Relaxed structures: amorphous B61H39 at 1.910 g/cm³

A learned potential made each cell by melting and quenching, and DFT then relaxed it at 0 K.

A cell of the glass, at a fixed density (B84H54), relaxed in r2SCAN+rVV10:
138
Lattice="9.4233 0 0 0 9.4233 0 0 0 9.4233" pbc="T T T"
B 7.249 2.439 0.043
B 5.034 5.28 0.019
H 0.053 8.64 0.147
B 9.357 0.386 0.158
H 6.092 2.49 0.249
B 2.214 7.186 0.166
B 4.614 9.08 0.151
B 2.866 8.73 0.343
B 1.59 2.829 0.447
H 8.952 6.398 0.471
B 6.259 7.863 0.638
H 7.359 8.26 0.56
H 2.715 3.144 0.797
B 8.161 3.841 0.949
H 4.539 2.737 1.136
B 8.273 1.303 1.187
B 0.449 3.884 1.283
B 8.937 5.553 1.292
B 6.023 5.987 1.279
B 0.618 1.498 1.392
B 2.451 6.011 1.386
B 4.054 5.185 1.48
B 3.751 9.197 1.647
B 3.855 3.52 1.715
H 8.855 8.218 1.735
B 7.324 5.077 1.8
B 5.375 8.876 1.769
H 3.441 0.859 1.934
B 1.095 5.236 1.931
B 2.675 7.746 1.866
H 7.634 0.746 1.985
H 6.023 0.36 2.1
B 8.872 2.757 2.076
H 1.227 1.039 2.282
B 5.959 7.413 2.33
H 6.301 2.71 2.36
B 7.249 3.386 2.422
H 1.774 8.331 2.628
B 5.02 6.052 2.742
B 3.436 6.356 2.672
B 4.327 7.903 2.845
B 8.821 7.898 2.86
B 8.108 6.101 3.009
B 0.613 3.732 3.05
B 0.349 6.227 3.061
H 5.375 1.24 3.187
B 3.528 2.959 3.223
B 7.199 7.518 3.439
H 1.122 2.625 3.473
B 1.005 7.737 3.491
H 2.548 0.555 3.55
B 7.32 4.626 3.565
H 7.334 0.515 3.666
B 8.465 3.271 3.693
H 0.509 0.669 3.815
B 4.691 1.861 3.889
H 4.176 8.275 3.949
B 3.039 1.491 4.042
B 4.848 3.562 4.008
B 5.706 5.104 4.036
B 2.825 5.697 4.008
B 7.874 8.944 3.981
B 9.094 4.947 4.056
B 2.13 2.962 4.164
B 0.154 9.036 4.156
B 3.261 4.227 4.549
B 7.017 6.087 4.46
B 1.476 6.427 4.523
H 8.525 2.531 4.61
H 6.719 2.327 5.094
B 1.37 8.112 5.143
B 7.004 8.102 5.207
B 4.191 1.046 5.334
B 5.569 2.494 5.279
H 2.372 8.701 5.334
H 4.412 9.316 5.252
B 4.905 4.342 5.414
H 5.94 8.547 5.416
B 5.483 6.003 5.532
H 4.693 6.881 5.479
H 1.148 1.2 5.613
B 2.132 1.826 5.557
B 0.446 5.361 5.557
B 8.51 9.091 5.566
B 2.096 3.612 5.689
B 8.183 5.159 5.655
H 8.368 0.782 5.902
B 7.232 6.515 6.048
H 7.659 4.187 6.053
H 1.068 4.359 6.068
B 1.202 6.733 6.166
H 9.292 3.241 6.473
B 3.502 4.09 6.568
B 0.243 8.053 6.559
B 4.99 1.668 6.749
H 6.209 6.073 6.693
B 7.976 7.907 6.669
B 3.339 1.314 6.838
B 5.232 3.414 6.775
B 8.951 6.361 6.783
H 7.251 2.091 6.902
H 2.057 6.457 6.927
B 2.437 2.724 7.015
H 3.207 5.125 6.991
H 0.313 0.698 7.112
H 5.764 0.906 7.194
H 4.523 6.054 7.156
H 2.939 0.35 7.36
H 6.056 3.944 7.415
H 3.118 8.068 7.467
H 0.732 8.479 7.534
H 5.705 8.468 7.545
B 9.275 3.006 7.614
B 4.007 2.683 7.687
H 7.569 8.267 7.697
B 7.86 2.23 7.877
H 8.968 6.006 7.894
B 0.038 1.306 8.041
B 1.353 2.571 8.214
H 7.535 4.67 8.266
B 4.621 6.399 8.259
H 7.14 6.244 8.499
B 3.574 7.763 8.517
B 5.326 7.907 8.507
H 0.94 5.024 8.626
H 7.028 0.189 8.724
B 8.098 3.731 8.666
H 2.747 4.954 8.72
H 4.06 2.762 8.849
B 0.592 3.937 8.885
B 7.876 0.936 8.997
B 6.135 6.503 9.035
H 4.799 0.735 9.134
H 5.325 4.197 9.134
H 1.165 7.141 9.054
H 2.338 0.408 9.176
B 1.327 1.229 9.287
B 3.342 5.781 9.3

A cell of the glass, at a fixed density (B84H54), relaxed in r2SCAN+rVV10:
138
Lattice="9.4233 0 0 0 9.4233 0 0 0 9.4233" pbc="T T T"
B 4.721 6.815 0.057
B 5.654 8.249 0.139
B 8.426 9.314 0.053
B 2.834 3.957 0.227
B 4.861 0.592 0.308
H 2.231 2.927 0.305
B 4.558 3.957 0.3
B 5.506 2.321 0.381
B 7.754 5.281 0.423
H 3.684 0.533 0.467
B 9.202 4.493 0.665
B 9.152 6.231 0.673
B 7.202 8.167 0.771
B 2.377 5.48 0.929
B 7.182 2.37 1.044
H 4.761 3.013 1.113
B 5.147 5.401 1.075
H 1.341 8.545 1.233
B 8.633 1.205 1.253
H 0.605 1.414 1.352
B 7.644 6.693 1.385
B 3.764 6.389 1.461
B 7.771 3.97 1.611
B 3.683 4.646 1.639
B 0.916 5.405 1.568
B 5.717 1.391 1.73
B 6.652 5.343 1.709
B 5.966 9.116 1.653
B 8.204 9.09 1.751
H 1.091 3.052 1.983
B 0.52 8.345 2.026
H 2.811 9.253 2.222
B 0.146 3.944 2.259
B 9.366 6.688 2.323
B 7.208 0.832 2.373
B 0.322 2.083 2.406
H 3.78 7.14 2.367
H 5.397 8.565 2.508
H 5.161 1.887 2.628
H 3.234 2.268 2.598
B 8.077 2.384 2.565
H 3.635 4.132 2.693
B 6.993 6.395 3.072
B 8.889 8.425 3.11
B 7.227 4.702 3.242
B 0.684 5.339 3.187
B 2.522 0.051 3.345
H 2.174 7.153 3.337
B 2.865 1.73 3.58
H 4.506 5.863 3.599
H 4.947 0.574 3.746
B 1.115 1.458 3.73
H 5.097 3.356 3.721
B 8.592 5.967 3.823
B 7.363 1.536 3.9
B 8.832 4.328 3.9
H 1.579 5.453 3.921
B 0.852 9.097 3.857
B 7.944 7.507 4.01
H 2.204 3.88 4.079
B 5.563 5.787 4.094
H 5.713 8.341 4.098
B 7.454 3.284 4.18
B 5.93 4.004 4.231
B 2.062 7.987 4.153
B 3.907 0.622 4.257
B 6.289 7.358 4.284
H 6.434 1.236 4.568
B 2.047 2.827 4.56
H 8.259 0.836 4.805
H 4.334 7.756 4.756
B 0.108 0.729 5.042
B 3.498 8.523 4.984
B 3.442 2.038 5.332
B 0.535 2.414 5.31
B 8.732 3.526 5.341
B 8.872 6.935 5.289
B 0.782 7.926 5.327
B 9.204 5.212 5.532
H 4.317 2.778 5.557
B 5.428 4.893 5.567
B 7.35 7.607 5.612
H 2.667 6.26 5.688
B 2.421 7.414 5.705
B 6.733 3.589 5.81
H 0.932 5.201 5.804
B 6.026 6.507 5.819
B 3.986 0.477 5.894
H 4.302 4.741 5.861
H 7.178 8.681 6.038
H 5.122 0.539 6.154
B 1.962 2.661 6.244
H 6.333 2.604 6.288
H 5.286 7.125 6.484
B 0.875 1.339 6.621
B 8.009 6.196 6.58
B 0.242 9.166 6.553
B 8.136 4.411 6.677
B 6.607 5.114 6.715
B 3.018 8.791 6.826
H 7.456 1.01 6.886
B 2.747 1.223 6.901
H 1.917 3.593 6.947
B 1.427 7.99 6.949
H 3.88 6.509 7.014
H 8.616 8.975 6.977
H 3.894 3.641 7.313
H 5.276 8.823 7.305
H 0.113 1.85 7.418
H 4.849 2.085 7.463
B 1.595 0.104 7.634
H 8.444 6.503 7.626
H 8.65 4.059 7.672
H 1.133 7.131 7.691
H 3.726 8.421 7.673
H 7.486 7.848 7.797
H 3.09 1.712 7.922
H 6.109 5.068 7.888
B 7.089 0.892 8.002
H 1.375 5.262 7.995
B 3.817 6.091 8.09
H 6.998 3.459 8.194
B 3.769 4.341 8.231
B 5.455 1.566 8.309
B 5.675 9.32 8.26
B 2.375 5.308 8.629
B 7.098 8.595 8.58
H 9.184 2.248 8.729
B 6.837 2.465 8.732
B 5.122 5.269 8.749
H 1.576 0.316 8.795
H 7.354 5.26 8.786
H 9.41 8.878 9.025
B 8.237 1.673 9.148
H 0.227 3.814 9.246
H 0.112 6.933 9.23
H 2.377 7.827 9.319
B 2.951 6.802 9.403

A cell of the glass, at a fixed density (B83H53), relaxed in r2SCAN+rVV10:
136
Lattice="9.3845 0 0 0 9.3845 0 0 0 9.3845" pbc="T T T"
B 2.915 6.363 0.087
B 7.184 5.392 0.179
B 4.397 5.505 0.278
B 6.507 2.176 0.357
B 1.712 9.205 0.489
B 4.819 1.825 0.666
B 4.118 3.453 0.657
H 7.362 1.535 0.839
H 9.378 3.275 0.82
B 8.517 7.668 0.774
H 2.374 0.67 0.984
B 2.661 7.794 0.973
B 9.335 9.184 0.995
H 2.674 3.189 1.128
H 4.346 0.954 1.243
H 6.113 9.115 1.214
B 6.727 4.253 1.334
B 5.896 5.907 1.318
H 3.852 8.123 1.252
B 0.199 6.307 1.377
B 1.889 6.383 1.453
H 7.575 7.575 1.457
B 5.546 2.949 1.686
B 4.889 4.578 1.702
B 1.015 7.918 1.722
H 8.832 0.389 1.866
B 0.136 3.488 1.973
B 1.889 3.303 2.156
H 1.006 1.114 2.33
B 1.387 4.89 2.292
B 5.723 8.895 2.302
H 3.36 0.656 2.478
B 7.958 4.115 2.495
B 4.258 7.977 2.46
H 7.857 1.681 2.559
B 5.736 7.038 2.59
B 9.212 5.293 2.673
H 0.966 8.225 2.869
B 4.255 0.131 3.005
B 0.868 2.077 2.963
B 2.614 5.938 3.01
H 3.491 2.123 3.14
B 8.439 2.509 3.163
B 4.136 4.92 3.19
H 7.949 8.63 3.177
B 5.891 2.399 3.262
B 2.489 2.576 3.515
B 2.565 4.265 3.539
B 4.061 6.708 3.478
B 6.857 8.389 3.547
B 5.803 0.688 3.562
B 7.892 5.32 3.774
B 1.229 5.376 3.881
H 1.828 6.54 3.922
B 6.817 6.581 3.931
H 4.778 2.882 4.008
B 7.265 3.679 3.958
B 5.268 5.822 4.124
B 5.524 3.871 4.173
H 2.367 8.405 4.201
B 3.548 8.364 4.155
H 8.965 0.383 4.284
B 9.267 1.524 4.357
B 4.488 0.503 4.619
B 1.562 1.819 4.857
B 9.296 5.448 4.918
H 3.982 1.465 5.017
B 2.59 3.272 5.012
H 2.083 0.792 5.105
B 8.133 2.729 5.12
B 7.016 7.743 5.176
B 7.926 4.5 5.349
H 9.338 6.567 5.289
B 4.288 7.024 5.265
B 6.03 9.276 5.251
H 5.588 3.496 5.383
B 1.462 4.623 5.397
H 3.618 3.203 5.531
B 6.031 6.361 5.5
H 7.233 2.178 5.64
H 8.065 7.833 5.681
B 4.307 8.73 5.745
H 3.429 6.453 5.807
B 0.151 2.096 5.893
B 5.408 4.679 5.873
H 2.023 5.482 5.932
H 6.622 0.62 5.971
H 4.261 4.731 6.036
B 9.315 3.846 6.15
H 1.797 7.756 6.09
B 1.462 3.115 6.225
B 5.608 7.838 6.196
H 4.655 2.224 6.338
B 6.854 5.185 6.536
H 8.992 9.024 6.55
H 3.634 9.117 6.613
H 9.282 1.423 6.803
H 0.035 5.866 6.964
H 4.434 6.197 7.246
B 1.55 7.789 7.248
H 1.912 3.046 7.306
H 9.091 4.068 7.283
H 2.599 5.648 7.288
H 2.223 0.686 7.367
B 5.014 2.583 7.388
H 5.716 7.957 7.352
H 7.536 1.913 7.461
B 5.994 3.992 7.576
H 7.403 7.315 7.633
B 0.055 8.7 7.584
H 3.333 4.333 7.673
B 0.408 6.505 7.846
B 6.636 2.431 8.003
B 5.031 5.591 8.025
B 7.057 6.06 7.965
B 2.092 6.39 8.014
B 1.669 9.265 8.026
H 5.351 0.251 8.234
B 4.3 4.01 8.267
B 8.451 7.45 8.346
H 3.881 8.296 8.305
B 5.364 1.387 8.539
H 2.807 2.019 8.573
B 2.797 7.941 8.597
B 3.917 2.366 8.711
H 7.315 0.055 8.844
H 8.328 3.602 8.809
B 0.439 0.581 8.934
H 0.376 1.764 8.868
B 7.166 3.721 8.996
B 8.383 8.983 8.983
H 1.264 4.405 9.19
B 5.832 6.5 9.161
H 5.789 7.682 9.175
B 1.189 5.584 9.28
B 8.781 6.136 9.307
